Relaxed structures from a DFT study of interstitial Fe at the Frank partial of interstitial type in Si (Fd-3m)

They can include metastable forms and reference structures, such as a clean host or a free molecule. Learned potentials proposed many of the starting structures, and made any amorphous part.

The defect in the dipole's cell (FeSi624, net moment 2 μB), relaxed in r2SCAN:
625
Lattice="20.0514 -20.3168 -0.0005 20.2121 20.3168 -0.0013 0 0 15.3992" pbc="T T T"
Si 25.357 -12.407 0.019
Si 18.643 -9.775 0.021
Si 14.151 -9.122 0.007
Si 20.89 -9.036 0.037
Si 14.156 -6.741 0.043
Si 25.578 6.818 0.025
Si 18.808 9.018 0.034
Si 21.055 9.774 0.013
Si 14.34 12.386 0.02
Si 16.612 12.963 -0.001
Si 25.376 -10.067 0.051
Si 27.662 -9.546 0.093
Si 27.661 -7.168 0.101
Si 20.911 -6.692 0.072
Si 29.93 -6.613 0.105
Si 23.185 -6.028 0.087
Si 16.39 -5.885 0.064
Si 29.955 -4.234 0.131
Si 23.219 -3.669 0.121
Si 16.402 -3.509 0.112
Si 25.491 -3 0.138
Si 11.808 -2.805 0.118
Si 18.681 -2.736 0.117
Si 21.063 2.75 0.11
Si 23.342 3.539 0.095
Si 16.468 3.598 0.128
Si 23.35 5.923 0.051
Si 16.509 5.973 0.091
Si 9.784 6.548 0.125
Si 18.788 6.666 0.068
Si 12.051 7.123 0.11
Si 12.048 9.502 0.091
Si 14.33 10.042 0.053
Si 25.367 -0.616 0.222
Si 18.735 -0.365 0.18
Si 21.015 0.377 0.173
Si 14.179 2.888 0.159
Si 9.762 4.154 0.173
Si 27.645 -0.316 0.326
Si 14.186 0.469 0.273
Si 11.922 -0.294 0.425
Si 28.972 1.53 0.531
Si 8.289 -1.33 1.475
Fe 30.917 1.02 1.478
Si 6.001 -1.131 1.604
Si 5.937 1.129 1.66
Si 22.067 18.354 1.745
Si 19.707 -19.147 1.769
Si 6.384 -4.753 1.843
Si 8.505 -3.623 1.842
Si 35.739 -1.909 1.792
Si 33.606 -1.049 1.79
Si 33.251 1.224 1.8
Si 3.823 1.954 1.75
Si 37.767 1.978 1.761
Si 31.182 3.409 1.791
Si 22.122 16.014 1.842
Si 19.917 19.16 1.773
Si 24.113 -16.066 1.877
Si 17.551 -15.996 1.856
Si 19.748 -15.205 1.868
Si 26.444 -13.263 1.942
Si 13.076 -13.224 1.882
Si 19.755 -12.874 1.904
Si 15.259 -12.238 1.901
Si 21.992 -12.148 1.922
Si 15.278 -9.874 1.931
Si 10.824 -9.539 1.898
Si 17.507 -9.021 1.949
Si 10.864 -7.167 1.892
Si 33.325 -4.753 1.903
Si 35.602 -4.225 1.886
Si 6.36 4.731 1.901
Si 33.245 4.749 1.855
Si 28.871 7.271 1.894
Si 22.206 9.038 1.939
Si 28.898 9.638 1.899
Si 24.429 9.909 1.919
Si 17.707 12.152 1.921
Si 24.433 12.264 1.886
Si 19.939 12.887 1.899
Si 13.254 13.237 1.946
Si 26.617 13.24 1.866
Si 19.929 15.219 1.863
Si 28.747 -10.462 2.022
Si 22.022 -9.811 1.958
Si 24.302 -9.186 1.979
Si 31.008 -7.531 2.024
Si 24.337 -6.819 2.008
Si 17.528 -6.657 1.986
Si 26.628 -6.196 2.029
Si 12.99 -6.015 1.972
Si 19.791 -5.888 2.001
Si 12.978 -3.583 2.034
Si 19.83 -3.521 2.038
Si 22.121 -2.799 2.049
Si 15.242 -2.732 2.044
Si 24.534 2.755 2
Si 19.907 3.528 2.031
Si 26.774 3.716 2.024
Si 19.934 5.893 1.995
Si 26.731 6.13 1.978
Si 13.119 6.194 2.039
Si 22.195 6.675 1.974
Si 15.399 6.816 2.013
Si 8.698 7.479 2.035
Si 15.419 9.179 1.98
Si 17.692 9.815 1.956
Si 10.964 10.413 2.02
Si 26.709 -3.775 2.054
Si 29.039 -3.167 2.105
Si 22.16 -0.414 2.107
Si 17.59 0.42 2.111
Si 17.616 2.795 2.055
Si 10.798 3.149 2.132
Si 13.08 3.789 2.075
Si 29.136 -0.682 2.214
Si 15.32 -0.34 2.17
Si 24.437 0.343 2.155
Si 10.876 0.715 2.427
Si 8.817 -0.062 3.338
Si 31.159 0.191 3.502
Si 5.018 -1.918 3.55
Si 7.137 1.597 3.58
Si 34.579 1.947 3.585
Si 20.727 -18.344 3.697
Si 2.86 -1.154 3.66
Si 36.809 -1.14 3.695
Si 2.817 1.157 3.674
Si 36.743 1.174 3.664
Si 30.041 4.157 3.733
Si 18.899 18.358 3.698
Si 20.823 -16.003 3.788
Si 23.042 -15.269 3.804
Si 16.46 -15.223 3.784
Si 23.079 -12.957 3.843
Si 16.437 -12.901 3.817
Si 18.65 -12.097 3.833
Si 11.967 -10.214 3.82
Si 7.576 -7.672 3.801
Si 9.713 -6.517 3.807
Si 5.177 -4.205 3.759
Si 9.729 -4.131 3.792
Si 32.548 -1.672 3.771
Si 7.445 3.878 3.822
Si 34.501 4.246 3.758
Si 30.022 6.558 3.789
Si 32.138 7.74 3.803
Si 27.747 10.286 3.821
Si 21.053 12.116 3.827
Si 23.263 12.932 3.809
Si 16.616 12.958 3.841
Si 16.637 15.274 3.802
Si 23.221 15.253 3.771
Si 18.85 16.015 3.784
Si 25.36 -12.405 3.868
Si 25.38 -10.063 3.902
Si 18.66 -9.756 3.869
Si 27.664 -9.541 3.942
Si 14.128 -9.154 3.857
Si 20.91 -9.011 3.885
Si 14.145 -6.763 3.893
Si 20.942 -6.66 3.919
Si 23.224 -5.975 3.933
Si 16.381 -5.895 3.914
Si 32.263 -3.957 3.86
Si 27.979 2.837 3.91
Si 23.363 3.53 3.928
Si 23.353 5.919 3.898
Si 16.509 5.973 3.94
Si 18.788 6.666 3.917
Si 25.57 6.841 3.893
Si 18.808 9.018 3.883
Si 25.584 9.224 3.855
Si 12.048 9.503 3.943
Si 21.054 9.774 3.862
Si 14.331 10.041 3.904
Si 14.342 12.384 3.872
Si 27.666 -7.161 3.953
Si 29.935 -6.61 3.97
Si 29.957 -4.226 4.01
Si 23.282 -3.598 3.963
Si 16.397 -3.516 3.961
Si 25.581 -2.901 3.978
Si 11.806 -2.804 3.969
Si 18.677 -2.74 3.966
Si 18.733 -0.368 4.027
Si 21.013 0.375 4.018
Si 21.074 2.749 3.952
Si 14.179 2.887 4.008
Si 16.468 3.598 3.977
Si 9.761 4.153 4.023
Si 9.784 6.547 3.975
Si 12.05 7.124 3.961
Si 25.659 -0.485 4.057
Si 27.977 0.292 4.127
Si 14.184 0.469 4.122
Si 11.918 -0.294 4.276
Si 8.284 -1.328 5.327
Si 5.995 -1.13 5.454
Si 5.931 1.13 5.51
Si 31.497 1.433 5.471
Si 19.705 -19.144 5.617
Si 35.879 -1.961 5.648
Si 33.785 -1.119 5.638
Si 33.764 1.15 5.562
Si 3.817 1.954 5.601
Si 37.766 1.982 5.603
Si 22.061 18.359 5.594
Si 19.91 19.162 5.623
Si 24.113 -16.066 5.726
Si 17.553 -15.992 5.703
Si 19.75 -15.205 5.717
Si 13.097 -13.18 5.728
Si 15.279 -12.215 5.747
Si 10.818 -9.558 5.742
Si 10.862 -7.18 5.738
Si 6.381 -4.748 5.695
Si 35.64 -4.26 5.741
Si 8.502 -3.62 5.693
Si 31.215 3.72 5.693
Si 33.334 4.815 5.704
Si 28.86 7.219 5.718
Si 28.899 9.603 5.732
Si 24.429 12.269 5.741
Si 19.94 12.886 5.748
Si 26.613 13.246 5.718
Si 19.93 15.218 5.711
Si 22.12 16.019 5.689
Si 26.445 -13.262 5.792
Si 19.757 -12.874 5.754
Si 21.993 -12.149 5.771
Si 15.287 -9.86 5.779
Si 22.02 -9.814 5.807
Si 24.296 -9.191 5.827
Si 17.516 -9.011 5.796
Si 17.536 -6.65 5.833
Si 12.986 -6.023 5.82
Si 19.801 -5.88 5.846
Si 33.355 -4.77 5.78
Si 26.769 3.61 5.824
Si 6.36 4.732 5.75
Si 19.933 5.892 5.843
Si 26.741 6.057 5.795
Si 22.195 6.67 5.821
Si 22.205 9.035 5.788
Si 15.42 9.178 5.83
Si 17.692 9.816 5.805
Si 24.424 9.915 5.775
Si 17.708 12.153 5.769
Si 13.266 13.225 5.808
Si 28.749 -10.458 5.871
Si 31.015 -7.528 5.881
Si 24.323 -6.827 5.857
Si 26.605 -6.215 5.879
Si 26.652 -3.806 5.906
Si 12.976 -3.588 5.883
Si 19.84 -3.516 5.882
Si 22.134 -2.789 5.889
Si 15.24 -2.736 5.893
Si 22.19 -0.412 5.927
Si 24.513 2.748 5.861
Si 17.619 2.794 5.901
Si 19.912 3.527 5.875
Si 13.08 3.787 5.924
Si 13.119 6.19 5.887
Si 15.399 6.815 5.862
Si 8.699 7.481 5.885
Si 10.967 10.414 5.874
Si 28.932 -3.17 5.951
Si 15.318 -0.342 6.017
Si 24.481 0.347 5.951
Si 17.588 0.419 5.957
Si 10.797 3.148 5.982
Si 28.87 -0.716 6.219
Si 10.872 0.714 6.278
Si 8.81 -0.059 7.189
Si 30.883 0.056 7.219
Si 5.011 -1.913 7.402
Si 7.126 1.596 7.434
Si 32.553 -1.598 7.527
Si 2.852 -1.154 7.514
Si 2.81 1.157 7.527
Si 34.686 1.957 7.51
Si 20.72 -18.344 7.553
Si 20.824 -16.003 7.637
Si 16.475 -15.217 7.637
Si 5.173 -4.2 7.609
Si 9.728 -4.136 7.639
Si 36.848 -1.144 7.575
Si 36.825 1.171 7.553
Si 29.972 4.198 7.631
Si 34.521 4.25 7.628
Si 29.994 6.586 7.649
Si 27.789 12.63 7.641
Si 23.217 15.261 7.62
Si 18.863 16.009 7.64
Si 18.929 18.352 7.57
Si 23.043 -15.27 7.654
Si 23.08 -12.957 7.693
Si 16.441 -12.896 7.668
Si 25.361 -12.403 7.717
Si 18.653 -12.095 7.683
Si 11.964 -10.214 7.669
Si 25.38 -10.061 7.75
Si 18.66 -9.755 7.718
Si 14.127 -9.154 7.705
Si 20.909 -9.012 7.735
Si 14.145 -6.763 7.74
Si 9.712 -6.525 7.652
Si 32.261 -3.89 7.684
Si 7.442 3.876 7.672
Si 23.35 5.912 7.747
Si 25.582 6.795 7.719
Si 32.132 7.74 7.651
Si 18.806 9.019 7.732
Si 25.59 9.193 7.691
Si 21.052 9.773 7.71
Si 27.75 10.264 7.657
Si 21.051 12.116 7.676
Si 14.349 12.376 7.731
Si 16.623 12.947 7.699
Si 23.256 12.943 7.656
Si 16.653 15.261 7.667
Si 27.666 -9.538 7.791
Si 27.665 -7.157 7.801
Si 20.936 -6.661 7.769
Si 29.93 -6.581 7.81
Si 23.216 -5.977 7.784
Si 16.382 -5.895 7.761
Si 29.948 -4.181 7.848
Si 23.264 -3.6 7.816
Si 16.399 -3.516 7.808
Si 25.551 -2.895 7.836
Si 11.806 -2.808 7.817
Si 18.681 -2.739 7.81
Si 21.027 0.374 7.848
Si 21.066 2.748 7.803
Si 27.913 2.836 7.779
Si 23.346 3.528 7.784
Si 16.47 3.596 7.825
Si 16.509 5.971 7.789
Si 9.783 6.544 7.825
Si 18.787 6.666 7.765
Si 12.051 7.116 7.809
Si 12.051 9.492 7.789
Si 14.333 10.034 7.758
Si 25.549 -0.469 7.934
Si 18.742 -0.368 7.865
Si 14.18 2.886 7.857
Si 9.758 4.151 7.872
Si 14.183 0.468 7.969
Si 11.918 -0.296 8.123
Si 27.805 0.302 8.063
Si 8.281 -1.329 9.174
Si 31.379 1.365 9.184
Si 5.992 -1.13 9.307
Si 5.92 1.129 9.367
Si 33.661 1.154 9.383
Si 19.729 -19.146 9.493
Si 6.381 -4.75 9.54
Si 8.502 -3.621 9.54
Si 35.829 -1.949 9.491
Si 33.721 -1.108 9.466
Si 3.802 1.951 9.462
Si 37.799 1.984 9.495
Si 31.197 3.668 9.527
Si 22.126 16.016 9.546
Si 22.07 18.356 9.459
Si 19.921 19.16 9.495
Si 24.109 -16.069 9.578
Si 17.563 -15.99 9.557
Si 19.757 -15.204 9.569
Si 26.442 -13.265 9.641
Si 13.089 -13.189 9.573
Si 19.759 -12.874 9.604
Si 15.273 -12.221 9.595
Si 21.993 -12.151 9.621
Si 15.282 -9.865 9.627
Si 10.818 -9.554 9.591
Si 17.511 -9.015 9.645
Si 10.863 -7.177 9.586
Si 33.337 -4.748 9.609
Si 35.627 -4.253 9.584
Si 6.356 4.729 9.6
Si 33.313 4.801 9.553
Si 28.847 7.241 9.581
Si 22.203 9.037 9.636
Si 28.894 9.618 9.585
Si 24.422 9.919 9.602
Si 17.712 12.148 9.627
Si 24.428 12.272 9.577
Si 19.943 12.884 9.602
Si 13.259 13.241 9.648
Si 26.614 13.242 9.56
Si 19.937 15.215 9.569
Si 28.747 -10.464 9.718
Si 22.017 -9.816 9.657
Si 24.292 -9.196 9.676
Si 31.014 -7.54 9.708
Si 24.316 -6.833 9.706
Si 17.53 -6.654 9.682
Si 26.597 -6.223 9.727
Si 12.988 -6.022 9.668
Si 19.792 -5.885 9.696
Si 12.978 -3.588 9.731
Si 19.827 -3.521 9.733
Si 22.115 -2.795 9.743
Si 15.242 -2.735 9.74
Si 24.491 2.746 9.722
Si 19.908 3.527 9.727
Si 26.748 3.613 9.702
Si 19.932 5.892 9.692
Si 26.732 6.064 9.653
Si 13.12 6.189 9.738
Si 22.193 6.671 9.668
Si 15.401 6.812 9.713
Si 8.697 7.476 9.734
Si 15.422 9.174 9.683
Si 17.694 9.812 9.659
Si 10.966 10.406 9.71
Si 26.634 -3.815 9.751
Si 28.912 -3.178 9.8
Si 22.14 -0.417 9.791
Si 24.403 0.345 9.827
Si 17.592 0.418 9.8
Si 17.617 2.794 9.752
Si 10.798 3.147 9.831
Si 13.081 3.786 9.774
Si 15.321 -0.342 9.863
Si 28.816 -0.726 10.077
Si 10.877 0.713 10.126
Si 8.817 -0.062 11.035
Si 30.833 0.096 11.035
Si 5.017 -1.919 11.258
Si 7.137 1.597 11.277
Si 34.602 1.948 11.347
Si 20.708 -18.347 11.437
Si 32.488 -1.582 11.367
Si 2.86 -1.155 11.375
Si 36.801 -1.142 11.424
Si 2.803 1.156 11.398
Si 36.758 1.172 11.4
Si 18.893 18.357 11.422
Si 20.82 -16.007 11.494
Si 23.039 -15.274 11.506
Si 16.47 -15.223 11.483
Si 23.074 -12.962 11.544
Si 16.438 -12.901 11.515
Si 18.649 -12.1 11.531
Si 11.966 -10.21 11.518
Si 7.576 -7.673 11.491
Si 9.714 -6.518 11.499
Si 5.178 -4.207 11.461
Si 9.73 -4.131 11.486
Si 32.247 -3.887 11.524
Si 7.444 3.877 11.521
Si 29.979 4.196 11.47
Si 34.513 4.247 11.472
Si 30.002 6.589 11.492
Si 25.558 6.855 11.544
Si 32.137 7.744 11.499
Si 25.579 9.233 11.526
Si 27.747 10.285 11.505
Si 21.055 12.114 11.53
Si 23.264 12.931 11.508
Si 16.618 12.954 11.548
Si 16.643 15.27 11.512
Si 23.221 15.252 11.475
Si 18.855 16.012 11.488
Si 25.355 -12.412 11.567
Si 25.372 -10.073 11.598
Si 18.655 -9.76 11.567
Si 27.658 -9.552 11.638
Si 14.128 -9.153 11.554
Si 20.903 -9.019 11.584
Si 27.654 -7.177 11.646
Si 14.144 -6.762 11.59
Si 20.927 -6.669 11.618
Si 29.929 -6.634 11.637
Si 23.205 -5.991 11.634
Si 16.38 -5.896 11.611
Si 27.917 2.831 11.639
Si 23.341 3.535 11.644
Si 23.345 5.923 11.598
Si 16.511 5.971 11.641
Si 18.789 6.665 11.618
Si 18.809 9.017 11.586
Si 12.049 9.5 11.638
Si 21.056 9.773 11.562
Si 14.331 10.04 11.604
Si 14.343 12.384 11.573
Si 29.947 -4.262 11.652
Si 23.247 -3.615 11.666
Si 16.395 -3.517 11.659
Si 25.533 -2.921 11.685
Si 11.809 -2.805 11.666
Si 18.675 -2.741 11.663
Si 18.723 -0.368 11.721
Si 20.996 0.375 11.709
Si 21.059 2.75 11.658
Si 14.18 2.886 11.707
Si 16.47 3.595 11.677
Si 9.76 4.152 11.722
Si 9.783 6.546 11.674
Si 12.05 7.122 11.658
Si 25.506 -0.495 11.775
Si 14.19 0.468 11.819
Si 27.749 0.259 11.927
Si 11.924 -0.295 11.972
Si 8.292 -1.33 13.024
Si 31.306 1.381 13.03
Si 6.005 -1.132 13.155
Si 5.941 1.128 13.212
Si 35.774 -1.933 13.348
Si 33.653 -1.095 13.319
Si 33.593 1.167 13.254
Si 3.83 1.954 13.307
Si 22.055 18.357 13.306
Si 19.901 19.161 13.343
Si 19.659 -19.145 13.357
Si 24.114 -16.065 13.428
Si 17.539 -16.002 13.411
Si 19.739 -15.215 13.421
Si 13.098 -13.181 13.421
Si 15.278 -12.219 13.442
Si 10.822 -9.543 13.44
Si 10.863 -7.169 13.434
Si 6.386 -4.752 13.394
Si 33.335 -4.747 13.447
Si 35.619 -4.243 13.43
Si 8.506 -3.622 13.391
Si 37.701 1.972 13.368
Si 31.196 3.705 13.379
Si 33.322 4.807 13.401
Si 28.865 7.26 13.427
Si 28.896 9.632 13.428
Si 24.434 12.264 13.436
Si 26.618 13.241 13.415
Si 19.927 15.219 13.419
Si 22.12 16.016 13.395
Si 26.444 -13.262 13.492
Si 19.743 -12.885 13.456
Si 21.979 -12.164 13.472
Si 15.285 -9.862 13.476
Si 22.002 -9.832 13.507
Si 24.278 -9.218 13.525
Si 17.512 -9.016 13.495
Si 17.529 -6.654 13.533
Si 12.99 -6.017 13.519
Si 19.791 -5.888 13.548
Si 26.714 3.741 13.464
Si 6.36 4.732 13.451
Si 19.933 5.892 13.545
Si 26.711 6.145 13.459
Si 22.194 6.674 13.523
Si 22.206 9.038 13.489
Si 15.42 9.178 13.53
Si 17.692 9.817 13.508
Si 24.43 9.908 13.465
Si 17.707 12.155 13.477
Si 19.939 12.887 13.452
Si 13.255 13.242 13.493
Si 28.747 -10.461 13.57
Si 31.011 -7.533 13.565
Si 24.294 -6.863 13.554
Si 26.572 -6.265 13.575
Si 26.603 -3.876 13.594
Si 12.978 -3.584 13.582
Si 19.826 -3.523 13.585
Si 28.901 -3.338 13.585
Si 22.115 -2.802 13.598
Si 15.243 -2.733 13.593
Si 22.127 -0.417 13.64
Si 17.616 2.795 13.605
Si 24.498 2.756 13.58
Si 19.906 3.528 13.582
Si 13.081 3.788 13.624
Si 13.12 6.193 13.587
Si 15.4 6.815 13.562
Si 8.698 7.479 13.584
Si 10.965 10.412 13.565
Si 15.321 -0.34 13.719
Si 24.387 0.342 13.667
Si 17.591 0.419 13.661
Si 10.799 3.148 13.681
Si 28.777 -0.972 13.798
Si 10.88 0.714 13.975
Si 30.675 -0.023 14.771
Si 8.822 -0.063 14.887
Si 5.022 -1.918 15.101
Si 7.144 1.596 15.13
Si 32.441 -1.585 15.246
Si 2.865 -1.156 15.212
Si 2.819 1.155 15.226
Si 20.729 -18.345 15.254
Si 20.822 -16.004 15.34
Si 16.445 -15.241 15.339
Si 7.58 -7.681 15.346
Si 5.178 -4.206 15.309
Si 9.731 -4.134 15.339
Si 36.777 -1.138 15.274
Si 36.64 1.173 15.29
Si 34.437 1.923 15.281
Si 34.48 4.228 15.339
Si 23.221 15.253 15.321
Si 18.844 16.017 15.339
Si 18.874 18.362 15.269
Si 23.041 -15.27 15.355
Si 23.076 -12.958 15.393
Si 16.419 -12.917 15.371
Si 18.633 -12.114 15.384
Si 11.996 -10.147 15.371
Si 9.715 -6.521 15.353
Si 32.254 -3.896 15.366
Si 28.003 3.523 15.395
Si 7.446 3.878 15.372
Si 30.149 4.459 15.353
Si 30.093 6.768 15.356
Si 32.205 7.836 15.355
Si 25.59 9.208 15.394
Si 27.753 10.273 15.364
Si 21.054 12.116 15.378
Si 23.263 12.933 15.357
Si 16.629 15.282 15.366
